Relaxed structures from a DFT study of these cases:
- tetrakis(dimethylamido)hafnium adsorbed on a full inhibitor layer of ethanol (bound by EtOH + OH* → C2H5O* + H2O; 5.6 per nm²) on Cu2O(100) with 5.6 bridging OH per nm² (a model of copper's native oxide)
- the reaction [C2H5O]* + Hf(NMe2)4 → NMe2* + [C2H5O]Hf(NMe2)3 (Hf(NMe2)4 = tetrakis(dimethylamido)hafnium) at a full inhibitor layer of ethanol (bound by EtOH + OH* → C2H5O* + H2O; 5.6 per nm²) on Cu2O(100) with 5.6 bridging OH per nm² (a model of copper's native oxide)
- the reaction Hf(NMe2)4 → Hf(NMe2)3* + NMe2* (Hf(NMe2)4 = tetrakis(dimethylamido)hafnium) at a full inhibitor layer of ethanol (bound by EtOH + OH* → C2H5O* + H2O; 5.6 per nm²) on Cu2O(100) with 5.6 bridging OH per nm² (a model of copper's native oxide)
- tetrakis(dimethylamido)hafnium adsorbed on a full inhibitor layer of ethanol (bound by EtOH + OH* → C2H5O* + H2O; 5.6 per nm²), less one molecule per cell, on Cu2O(100) with 5.6 bridging OH per nm² (a model of copper's native oxide)
- the reaction O-H* + Hf(NMe2)4 → O-Hf(NMe2)3* + HNMe2 (Hf(NMe2)4 = tetrakis(dimethylamido)hafnium) at a full inhibitor layer of ethanol (bound by EtOH + OH* → C2H5O* + H2O; 5.6 per nm²), less one molecule per cell, on Cu2O(100) with 5.6 bridging OH per nm² (a model of copper's native oxide)
- the reaction Hf(NMe2)4 → Hf(NMe2)3* + NMe2* (Hf(NMe2)4 = tetrakis(dimethylamido)hafnium) at a full inhibitor layer of ethanol (bound by EtOH + OH* → C2H5O* + H2O; 5.6 per nm²), less one molecule per cell, on Cu2O(100) with 5.6 bridging OH per nm² (a model of copper's native oxide)
- the reaction [C2H5O]* + Hf(NMe2)4 → NMe2* + [C2H5O]Hf(NMe2)3 (Hf(NMe2)4 = tetrakis(dimethylamido)hafnium) at a full inhibitor layer of ethanol (bound by EtOH + OH* → C2H5O* + H2O; 5.6 per nm²), less one molecule per cell, on Cu2O(100) with 5.6 bridging OH per nm² (a model of copper's native oxide)

They can include metastable forms and reference structures, such as a clean host or a free molecule. Learned potentials proposed many of the starting structures, and made any amorphous part.

A slab (C22Cu64H68HfN4O40), relaxed in r2SCAN+rVV10 with the first 56 atoms held:
199
Lattice="11.9648 0 0 0 11.9648 0 0 0 30" pbc="T T F"
H 2.984 0.804 6.008
H 8.967 0.816 6.012
H 5.975 3.802 6.002
H 11.955 3.81 6.005
H 2.991 6.791 6.003
H 8.97 6.787 6
H 5.982 9.79 6.003
H 11.963 9.783 6.015
O 5.976 2.989 6.521
O 11.957 2.994 6.521
O 2.989 5.976 6.522
O 8.971 5.975 6.521
O 5.98 8.975 6.521
O 11.962 8.967 6.53
O 2.984 11.954 6.526
O 8.966 11.963 6.525
Cu 1.565 0.014 7.71
Cu 4.402 0.014 7.711
Cu 7.549 0.019 7.712
Cu 10.384 0.017 7.71
Cu 1.411 3.013 7.706
Cu 4.558 3.011 7.706
Cu 7.394 3.013 7.707
Cu 10.54 3.014 7.707
Cu 1.57 6.001 7.707
Cu 4.406 5.999 7.709
Cu 7.552 5.999 7.706
Cu 10.388 6.001 7.708
Cu 1.416 8.988 7.714
Cu 4.563 8.997 7.707
Cu 7.397 8.995 7.708
Cu 10.542 8.988 7.713
O 5.975 0.001 8.656
O 2.984 2.989 8.651
O 8.967 2.991 8.653
O 5.98 5.982 8.652
O 11.962 5.983 8.652
O 2.992 8.972 8.655
O 8.968 8.971 8.656
O 11.957 11.963 8.655
Cu 2.983 1.487 9.713
Cu 5.978 1.505 9.71
Cu 8.969 1.488 9.714
Cu 11.959 1.503 9.708
Cu 2.985 4.491 9.708
Cu 5.98 4.481 9.716
Cu 8.97 4.493 9.71
Cu 11.96 4.482 9.714
Cu 2.989 7.469 9.715
Cu 5.978 7.486 9.708
Cu 8.969 7.469 9.718
Cu 11.961 7.485 9.71
Cu 2.986 10.476 9.71
Cu 5.977 10.463 9.717
Cu 8.969 10.476 9.71
Cu 11.958 10.46 9.715
O 2.968 0.003 10.793
O 0.101 2.991 10.792
O 5.959 2.992 10.804
O 3.006 5.981 10.78
O 8.955 5.973 10.786
O 0.15 8.966 10.784
O 5.868 8.967 10.798
O 8.869 11.962 10.771
Cu 7.487 2.94 11.849
Cu 10.556 2.936 11.845
Cu 7.442 5.94 11.835
Cu 10.467 5.922 11.836
Cu 7.428 8.923 11.778
Cu 10.57 8.913 11.77
Cu 10.382 11.914 11.794
Cu 1.469 0 11.858
Cu 1.585 2.924 11.902
Cu 4.507 2.906 11.949
Cu 1.526 5.957 11.861
Cu 4.477 5.968 11.872
Cu 7.397 11.921 11.871
Cu 4.449 11.956 11.871
Cu 1.577 9.12 11.952
Cu 4.46 9.145 11.988
O 9.01 8.867 12.725
O 11.878 11.873 12.838
O 9.032 2.865 12.874
O 0.011 5.922 12.891
O 5.965 5.963 12.937
O 5.914 11.881 12.961
O 3.032 2.856 13.052
O 3.004 9.367 13.113
Cu 8.959 7.27 13.654
Cu 9.007 10.449 13.676
Cu 9.067 1.28 13.827
Cu 0.026 1.495 13.756
Cu 6.126 1.559 13.756
Cu 6.174 4.377 13.848
Cu 9.007 4.46 13.79
Cu 2.993 4.574 13.76
Cu 0.017 7.514 13.803
Cu 2.91 7.646 13.763
Cu 6.257 7.554 13.825
Cu 6.264 10.295 13.832
Cu 11.879 10.315 13.812
Cu 0.132 4.365 13.853
Cu 2.616 1.387 14.144
Cu 2.572 10.847 14.18
O 3.041 6.124 14.812
O 0.298 2.889 14.942
O 8.865 5.91 14.932
O 6.217 2.933 15
O 11.813 8.906 15.013
O 8.949 11.781 14.974
O 6.372 8.927 15.086
O 2.307 0.158 15.512
H 4.73 7.11 15.533
H 8.402 8.808 15.544
H 3.812 2.466 15.692
H 8.142 3.279 15.707
H 4.759 5.367 15.703
H 10.807 5.833 15.659
C 4.102 6.242 15.776
H 1.798 8.822 15.752
H 4.011 10.715 15.89
H 10.845 11.886 15.855
C 7.218 2.758 16.005
H 10.485 2.917 16
C 9.799 6.108 15.999
C 7.423 8.895 16.05
H 6.291 11.311 16.023
H 5.249 0.767 16.111
H 7.462 1.695 16.065
H 2.641 3.712 16.146
C 0.76 8.95 16.11
C 9.819 11.571 16.096
C 11.558 2.758 16.177
H 9.829 7.179 16.219
H 9.866 10.493 16.297
H 7.202 6.807 16.449
H 11.689 1.728 16.533
C 3.482 3.106 16.515
H 0.523 6.888 16.641
H 7.439 9.848 16.591
H 0.692 9.948 16.554
C 5.532 11.813 16.632
H 4.313 3.777 16.726
H 0.166 4.731 16.827
N 4.331 10.989 16.825
C 7.241 7.742 17.008
H 4.932 8.978 16.994
H 9.519 4.262 17.094
C 0.428 7.869 17.112
H 9.319 1.415 17.173
C 0.148 3.709 17.208
C 9.431 5.335 17.246
C 3.548 6.397 17.171
C 9.302 0.334 17.316
H 6.482 4.314 17.308
H 3.035 7.352 17.267
C 6.746 3.254 17.352
H 2.837 5.604 17.4
H 8.276 0.03 17.537
H 1.16 3.406 17.453
H 11.376 7.992 17.49
H 5.955 0.104 17.6
Hf 2.624 0.359 17.588
H 8.413 5.548 17.557
H 6.332 7.835 17.598
C 4.528 9.771 17.618
N 3.157 2.322 17.69
H 5.873 2.692 17.682
H 8.084 7.702 17.699
H 4.355 6.364 17.909
H 1.111 7.892 17.962
H 3.57 9.446 18.035
H 7.538 3.131 18.096
H 11.517 3.684 18.121
H 10.103 5.616 18.06
H 9.92 0.1 18.181
H 11.211 10.476 18.385
H 5.196 9.976 18.454
N 0.817 11.927 18.509
H 0.852 9.827 18.678
C 3.21 3.126 18.899
H 2.434 3.906 18.925
C 0.201 10.676 18.892
H 4.176 3.644 18.983
H 5.224 1.334 19.16
H 0.912 1.966 19.159
H 11.274 1.262 19.287
N 3.6 0.026 19.449
C 0.383 1.04 19.384
C 4.894 0.542 19.832
H 3.081 2.493 19.777
H 5.684 11.73 19.859
H 0 10.651 19.973
H 2.198 10.641 20.257
H 0.577 0.798 20.441
C 3.181 11.053 20.467
H 3.883 10.204 20.571
H 4.864 0.967 20.849
H 3.139 11.531 21.461

A slab (C20Cu64H61HfN3O40), relaxed in r2SCAN+rVV10 with the first 56 atoms held:
189
Lattice="11.9648 0 0 0 11.9648 0 0 0 30" pbc="T T F"
H 2.984 0.804 6.008
H 8.967 0.816 6.012
H 5.975 3.802 6.002
H 11.955 3.81 6.005
H 2.991 6.791 6.003
H 8.97 6.787 6
H 5.982 9.79 6.003
H 11.963 9.783 6.015
O 5.976 2.989 6.521
O 11.957 2.994 6.521
O 2.989 5.976 6.522
O 8.971 5.975 6.521
O 5.98 8.975 6.521
O 11.962 8.967 6.53
O 2.984 11.954 6.526
O 8.966 11.963 6.525
Cu 1.565 0.014 7.71
Cu 4.402 0.014 7.711
Cu 7.549 0.019 7.712
Cu 10.384 0.017 7.71
Cu 1.411 3.013 7.706
Cu 4.558 3.011 7.706
Cu 7.394 3.013 7.707
Cu 10.54 3.014 7.707
Cu 1.57 6.001 7.707
Cu 4.406 5.999 7.709
Cu 7.552 5.999 7.706
Cu 10.388 6.001 7.708
Cu 1.416 8.988 7.714
Cu 4.563 8.997 7.707
Cu 7.397 8.995 7.708
Cu 10.542 8.988 7.713
O 5.975 0.001 8.656
O 2.984 2.989 8.651
O 8.967 2.991 8.653
O 5.98 5.982 8.652
O 11.962 5.983 8.652
O 2.992 8.972 8.655
O 8.968 8.971 8.656
O 11.957 11.963 8.655
Cu 2.983 1.487 9.713
Cu 5.978 1.505 9.71
Cu 8.969 1.488 9.714
Cu 11.959 1.503 9.708
Cu 2.985 4.491 9.708
Cu 5.98 4.481 9.716
Cu 8.97 4.493 9.71
Cu 11.96 4.482 9.714
Cu 2.989 7.469 9.715
Cu 5.978 7.486 9.708
Cu 8.969 7.469 9.718
Cu 11.961 7.485 9.71
Cu 2.986 10.476 9.71
Cu 5.977 10.463 9.717
Cu 8.969 10.476 9.71
Cu 11.958 10.46 9.715
O 2.921 0 10.783
O 8.931 -0.001 10.774
O 0.058 2.992 10.803
O 5.953 2.99 10.802
O 3.001 5.981 10.791
O 8.964 5.973 10.791
O 0.132 8.966 10.78
O 5.898 8.968 10.788
Cu 10.427 0.014 11.829
Cu 7.445 5.924 11.836
Cu 7.454 8.935 11.771
Cu 10.559 8.928 11.77
Cu 4.402 11.96 11.849
Cu 7.433 11.963 11.835
Cu 1.447 0.033 11.873
Cu 7.454 2.95 11.886
Cu 1.529 2.987 11.926
Cu 4.474 2.964 11.914
Cu 10.52 2.973 11.872
Cu 1.539 5.945 11.902
Cu 10.462 5.916 11.866
Cu 4.478 5.968 11.888
Cu 1.559 9.051 11.94
Cu 4.474 9.071 11.955
O 9.017 8.899 12.743
O 11.901 0.033 12.911
O 8.996 2.923 12.911
O 0.011 5.885 12.92
O 5.975 5.924 12.949
O 5.913 11.938 12.867
O 3.006 2.963 13.035
O 3.01 9.206 13.067
Cu 9.009 10.52 13.636
Cu 8.915 7.295 13.66
Cu 5.863 1.552 13.784
Cu 8.862 4.497 13.846
Cu 6.244 7.546 13.801
Cu 11.905 7.48 13.82
Cu 6.217 10.372 13.765
Cu 11.847 10.366 13.767
Cu 9.086 1.346 13.857
Cu 11.962 1.602 13.871
Cu 6.013 4.324 13.883
Cu 3.136 4.626 13.859
Cu 2.977 7.55 13.859
Cu 2.718 1.404 14.011
Cu 0.046 4.38 13.963
Cu 2.638 10.724 14.058
O 8.642 5.964 14.947
O 11.699 8.933 14.941
O 3.147 6.104 15.002
O 6.362 8.988 14.976
O 8.965 11.832 14.966
O 5.911 2.884 15.063
O 0.167 2.959 15.13
O 2.349 0.101 15.282
H 5.039 6.851 15.478
H 8.371 8.773 15.49
H 7.823 3.212 15.812
H 1.612 9.088 15.832
H 10.857 11.934 15.842
H 2.331 3.254 15.884
H 10.485 5.852 15.895
C 4.207 6.307 15.95
C 7.416 9.095 15.937
H 7.232 1.559 15.96
C 6.933 2.611 16.037
H 10.271 2.994 16.046
C 9.448 6.133 16.116
C 0.547 9.019 16.111
C 9.843 11.565 16.064
H 4.958 0.12 16.177
H 7.535 10.149 16.204
H 9.931 10.478 16.184
C 11.33 2.844 16.307
H 4.606 5.337 16.255
H 4.01 3.537 16.38
H 9.458 7.199 16.362
H 0.587 6.908 16.47
H 5.319 10.395 16.499
H 0.283 9.951 16.623
H 11.429 1.817 16.682
C 2.984 3.436 16.743
H 6.896 7.241 16.87
H 3.437 8.102 16.875
H 11.814 4.826 17.019
C 0.328 7.824 17.009
C 5.149 11.361 16.985
H 9.035 4.274 17.149
Hf 2.483 0.429 17.239
H 2.667 4.394 17.172
C 3.717 7.08 17.152
C 7.096 8.272 17.16
C 9.314 0.209 17.343
H 9.261 1.297 17.279
C 8.909 5.346 17.29
H 11.253 7.768 17.332
C 6.421 2.89 17.429
C 11.771 3.802 17.391
H 7.849 5.547 17.431
H 6.112 3.932 17.534
H 6.08 11.682 17.477
H 5.565 2.248 17.648
H 2.853 6.588 17.599
H 8.314 11.794 17.562
N 2.858 2.36 17.708
H 6.216 8.667 17.667
H 0.79 3.522 17.758
H 4.507 7.136 17.905
H 0.961 7.88 17.894
H 7.935 8.281 17.862
N 4.043 11.32 17.926
H 7.203 2.69 18.167
H 11.071 3.765 18.227
H 9.437 5.632 18.203
H 9.972 11.909 18.173
H 1.478 9.859 18.54
N 1.05 11.913 18.636
H 11.748 10.219 18.92
C 3.24 2.76 19.047
H 4.532 9.534 18.952
H 4.245 3.2 19.084
C 0.822 10.552 19.072
C 4.349 10.604 19.137
H 0.582 1.911 19.222
H 2.543 3.513 19.448
C 0.393 0.884 19.529
H 11.268 0.738 19.555
H 5.252 11.005 19.624
H 3.225 1.903 19.728
H 3.522 10.681 19.844
H 1.04 10.443 20.146
H 0.751 0.764 20.563

A slab (C14Cu64H44O40), relaxed in r2SCAN+rVV10 with the first 56 atoms held:
162
Lattice="11.9648 0 0 0 11.9648 0 0 0 25" pbc="T T F"
H 2.984 0.804 6.008
H 8.967 0.816 6.012
H 5.975 3.802 6.002
H 11.955 3.81 6.005
H 2.991 6.791 6.003
H 8.97 6.787 6
H 5.982 9.79 6.003
H 11.963 9.783 6.015
O 5.976 2.989 6.521
O 11.957 2.994 6.521
O 2.989 5.976 6.522
O 8.971 5.975 6.521
O 5.98 8.975 6.521
O 11.962 8.967 6.53
O 2.984 11.954 6.526
O 8.966 11.963 6.525
Cu 1.565 0.014 7.71
Cu 4.402 0.014 7.711
Cu 7.549 0.019 7.712
Cu 10.384 0.017 7.71
Cu 1.411 3.013 7.706
Cu 4.558 3.011 7.706
Cu 7.394 3.013 7.707
Cu 10.54 3.014 7.707
Cu 1.57 6.001 7.707
Cu 4.406 5.999 7.708
Cu 7.552 5.999 7.706
Cu 10.388 6.001 7.708
Cu 1.416 8.988 7.714
Cu 4.563 8.997 7.707
Cu 7.397 8.995 7.708
Cu 10.542 8.988 7.713
O 5.975 0.001 8.656
O 2.984 2.989 8.651
O 8.967 2.991 8.653
O 5.98 5.982 8.652
O 11.962 5.983 8.652
O 2.992 8.972 8.655
O 8.968 8.971 8.656
O 11.957 11.963 8.655
Cu 2.983 1.487 9.713
Cu 5.978 1.505 9.71
Cu 8.969 1.488 9.714
Cu 11.959 1.503 9.708
Cu 2.985 4.491 9.708
Cu 5.98 4.481 9.716
Cu 8.97 4.493 9.71
Cu 11.96 4.482 9.714
Cu 2.989 7.469 9.715
Cu 5.978 7.486 9.708
Cu 8.969 7.469 9.718
Cu 11.961 7.485 9.71
Cu 2.986 10.476 9.71
Cu 5.977 10.463 9.717
Cu 8.969 10.476 9.71
Cu 11.958 10.46 9.715
O 6.008 2.991 10.791
O 11.927 2.992 10.788
O 3 5.978 10.793
O 8.949 5.975 10.797
O 0.029 8.972 10.79
O 5.946 8.969 10.791
O 2.981 11.961 10.785
O 8.974 11.962 10.786
Cu 1.464 2.988 11.846
Cu 4.503 2.982 11.841
Cu 10.489 8.958 11.841
Cu 4.478 11.936 11.847
Cu 1.499 0.019 11.867
Cu 10.452 0.022 11.877
Cu 7.469 2.963 11.909
Cu 10.459 2.978 11.895
Cu 1.497 6.004 11.856
Cu 4.47 5.974 11.905
Cu 7.467 5.959 11.892
Cu 10.441 5.996 11.877
Cu 7.444 8.948 11.852
Cu 1.492 8.985 11.907
Cu 4.483 8.959 11.902
Cu 7.491 11.937 11.865
O -0.001 0.064 12.919
O 2.986 2.968 12.872
O 11.958 6.05 12.916
O 8.971 8.931 12.869
O 5.98 11.917 12.903
O 8.97 2.926 12.971
O 5.974 5.964 12.971
O 2.991 8.976 12.974
Cu 3.024 1.402 13.839
Cu 5.885 1.547 13.808
Cu 0.041 4.453 13.828
Cu 2.932 4.574 13.772
Cu 8.949 7.353 13.816
Cu 11.873 10.42 13.797
Cu 8.982 10.527 13.787
Cu 8.976 1.36 13.926
Cu 0.054 1.619 13.892
Cu 5.928 4.378 13.903
Cu 8.978 4.516 13.883
Cu 2.92 7.403 13.912
Cu 6.067 7.538 13.92
Cu 11.95 7.617 13.889
Cu 6.016 10.359 13.874
Cu 3.042 10.557 13.9
O 5.766 2.926 15.04
O 2.794 5.939 15.024
O 8.913 5.956 15.036
O 11.765 9.056 15.044
O 3.014 0.018 15.077
O 0.039 3.057 15.05
O 6.048 8.97 15.097
O 8.874 11.872 15.062
H 3.848 0.038 15.564
H 2.029 3.152 15.672
H 10.897 6.103 15.657
H 8.055 9.096 15.662
H 4.733 5.911 15.79
H 10.79 0.051 15.873
H 7.684 2.987 15.855
H 1.688 8.956 15.926
C 1.011 3.142 16.097
C 3.692 5.809 16.132
C 9.883 6.03 16.085
C 7.049 9.059 16.117
C 6.649 2.769 16.157
C 0.658 9.245 16.178
C 9.767 11.744 16.173
H 10.04 3.918 16.44
H 0.676 10.314 16.424
H 1.065 1.041 16.546
H 6.622 1.718 16.466
H 3.582 4.794 16.532
H 7.146 6.954 16.529
H 9.789 10.689 16.473
H 0.867 4.102 16.61
H 9.7 6.956 16.64
H 6.905 10.008 16.648
H 3.556 7.845 16.819
H 9.315 1.7 17.039
H 6.312 4.715 17.023
C 9.797 4.828 16.996
C 0.868 1.987 17.059
H 0.153 7.381 17.132
C 6.957 7.888 17.066
C 3.384 6.833 17.198
C 9.307 0.645 17.323
C 6.235 3.662 17.304
H 8.796 4.736 17.419
C 0.154 8.448 17.36
H 11.828 1.964 17.483
H 2.346 6.745 17.519
H 5.97 7.843 17.527
H 8.292 0.374 17.622
H 5.206 3.453 17.6
H 11.1 8.748 17.616
H 10.513 4.925 17.817
H 1.589 2.084 17.875
H 7.706 7.986 17.858
H 4.028 6.677 18.067
H 9.967 0.516 18.184
H 6.883 3.488 18.167
H 0.795 8.615 18.229

A slab (C22Cu64H68HfN4O40), relaxed in r2SCAN+rVV10 with the first 56 atoms held:
199
Lattice="11.9648 0 0 0 11.9648 0 0 0 30" pbc="T T F"
H 2.984 0.804 6.008
H 8.967 0.816 6.012
H 5.975 3.802 6.002
H 11.955 3.81 6.005
H 2.991 6.791 6.003
H 8.97 6.787 6
H 5.982 9.79 6.003
H 11.963 9.783 6.015
O 5.976 2.989 6.521
O 11.957 2.994 6.521
O 2.989 5.976 6.522
O 8.971 5.975 6.521
O 5.98 8.975 6.521
O 11.962 8.967 6.53
O 2.984 11.954 6.526
O 8.966 11.963 6.525
Cu 1.565 0.014 7.71
Cu 4.402 0.014 7.711
Cu 7.549 0.019 7.712
Cu 10.384 0.017 7.71
Cu 1.411 3.013 7.706
Cu 4.558 3.011 7.706
Cu 7.394 3.013 7.707
Cu 10.54 3.014 7.707
Cu 1.57 6.001 7.707
Cu 4.406 5.999 7.709
Cu 7.552 5.999 7.706
Cu 10.388 6.001 7.708
Cu 1.416 8.988 7.714
Cu 4.563 8.997 7.707
Cu 7.397 8.995 7.708
Cu 10.542 8.988 7.713
O 5.975 0.001 8.656
O 2.984 2.989 8.651
O 8.967 2.991 8.653
O 5.98 5.982 8.652
O 11.962 5.983 8.652
O 2.992 8.972 8.655
O 8.968 8.971 8.656
O 11.957 11.963 8.655
Cu 2.983 1.487 9.713
Cu 5.978 1.505 9.71
Cu 8.969 1.488 9.714
Cu 11.959 1.503 9.708
Cu 2.985 4.491 9.708
Cu 5.98 4.481 9.716
Cu 8.97 4.493 9.71
Cu 11.96 4.482 9.714
Cu 2.989 7.469 9.715
Cu 5.978 7.486 9.708
Cu 8.969 7.469 9.718
Cu 11.961 7.485 9.71
Cu 2.986 10.476 9.71
Cu 5.977 10.463 9.717
Cu 8.969 10.476 9.71
Cu 11.958 10.46 9.715
O 9.044 0 10.77
O 0.091 2.995 10.808
O 5.812 2.99 10.803
O 3.003 5.971 10.774
O 8.942 5.974 10.783
O 0.196 8.975 10.783
O 5.846 8.969 10.803
O 2.963 11.961 10.781
Cu 7.459 8.972 11.695
Cu 10.604 9.001 11.747
Cu 7.363 2.966 11.814
Cu 10.503 2.988 11.812
Cu 1.508 5.978 11.823
Cu 7.429 5.954 11.838
Cu 10.478 5.983 11.798
Cu 7.526 11.848 11.79
Cu 4.482 11.898 11.817
Cu 1.49 0.092 11.869
Cu 10.509 0.072 11.878
Cu 4.466 5.984 11.869
Cu 4.387 2.741 11.994
Cu 1.5 2.816 12.012
Cu 1.612 9.037 11.977
Cu 4.426 9.003 11.996
O 9.026 9.006 12.666
O 8.935 2.908 12.788
O 6.02 11.832 12.808
O 0.014 6.033 12.863
O 5.945 5.981 12.933
O 0.025 0.246 12.96
O 2.938 2.448 13.158
O 3.012 9.089 13.187
Cu 9.038 7.413 13.597
Cu 2.891 10.996 13.609
Cu 6.011 1.478 13.714
Cu 9.049 4.493 13.712
Cu 6.226 7.634 13.707
Cu 9.039 10.545 13.667
Cu 8.941 1.368 13.798
Cu 2.908 4.195 13.763
Cu 5.88 4.341 13.756
Cu 11.88 4.441 13.782
Cu 2.862 7.359 13.796
Cu 0.034 7.642 13.772
Cu 0.067 10.576 13.777
Cu 11.868 1.742 14.023
Cu 5.294 10.84 14.235
Cu 2.781 1.403 14.733
O 6.52 9.124 14.734
O 2.856 5.763 14.756
O 9.022 5.99 14.792
O 5.858 2.893 14.912
O 11.903 9.118 14.902
O 8.851 11.876 14.943
O 11.633 3.192 15.142
H 4.745 6.162 15.539
H 8.421 8.861 15.52
H 7.732 3.474 15.618
H 10.953 5.997 15.559
H 1.847 8.908 15.683
H 10.727 0.029 15.842
C 3.783 5.727 15.851
C 9.911 6.12 15.9
H 4.217 8.876 15.941
C 7.362 8.909 15.85
C 6.838 2.931 15.958
H 1.552 3.225 16.033
H 7.225 6.76 16.02
C 0.838 9.187 16.015
N 4.648 10.936 16.046
H 3.978 4.68 16.104
H 3.824 11.552 16.111
H 6.671 11.63 16.081
C 9.678 11.779 16.106
H 7.153 1.91 16.167
C 0.499 3.413 16.288
H 9.823 7.142 16.285
H 0.889 10.228 16.358
O 2.677 0.849 16.489
H 7.302 9.776 16.519
H 9.641 10.743 16.466
H 9.712 4.103 16.581
H 0.418 4.47 16.571
C 7.053 7.645 16.638
H 5.452 0.785 16.712
C 4.304 9.661 16.691
C 5.754 11.702 16.671
H 9.221 1.794 16.798
H 0.387 7.242 16.812
H 2.978 7.489 16.767
C 9.595 5.113 16.978
C 3.223 6.466 17.041
H 6.019 7.63 16.982
H 0.086 1.481 17.094
H 6.075 4.63 17.063
C 0.369 8.286 17.132
C 9.191 0.769 17.172
C 6.278 3.565 17.209
H 3.357 9.756 17.232
H 8.573 5.239 17.338
C 0.064 2.522 17.423
H 2.31 5.989 17.395
H 11.315 8.547 17.425
H 5.073 9.371 17.4
H 8.169 0.531 17.468
H 5.346 3.072 17.5
H 7.706 7.58 17.514
H 11.016 2.76 17.745
H 2.899 3.776 17.691
H 5.941 11.354 17.686
H 10.279 5.234 17.823
H 11.751 11.379 17.813
H 3.946 6.489 17.861
H 6.992 3.462 18.031
H 1.018 8.39 18.006
H 9.819 0.712 18.057
H 0.718 2.64 18.292
Hf 2.689 0.739 18.438
C 2.907 3.849 18.779
C 11.864 11.218 18.886
H 3.815 4.4 19.069
H 2.047 4.471 19.082
H 11.646 10.161 19.092
N 1.218 11.588 19.339
N 2.864 2.543 19.378
H 11.088 11.805 19.402
N 4.311 11.854 19.411
H 6.404 0.26 19.53
H 5.37 1.702 19.542
H 5.331 9.995 19.53
H 3.56 9.894 19.604
C 5.44 0.667 19.881
C 4.421 10.497 19.9
C 2.873 2.642 20.823
C 1.322 11.304 20.762
H 5.491 0.674 20.982
H 1.139 10.237 20.963
H 4.484 10.475 21
H 2.315 11.543 21.144
H 1.983 3.17 21.2
H 3.755 3.197 21.178
H 2.899 1.655 21.286
H 0.583 11.874 21.346
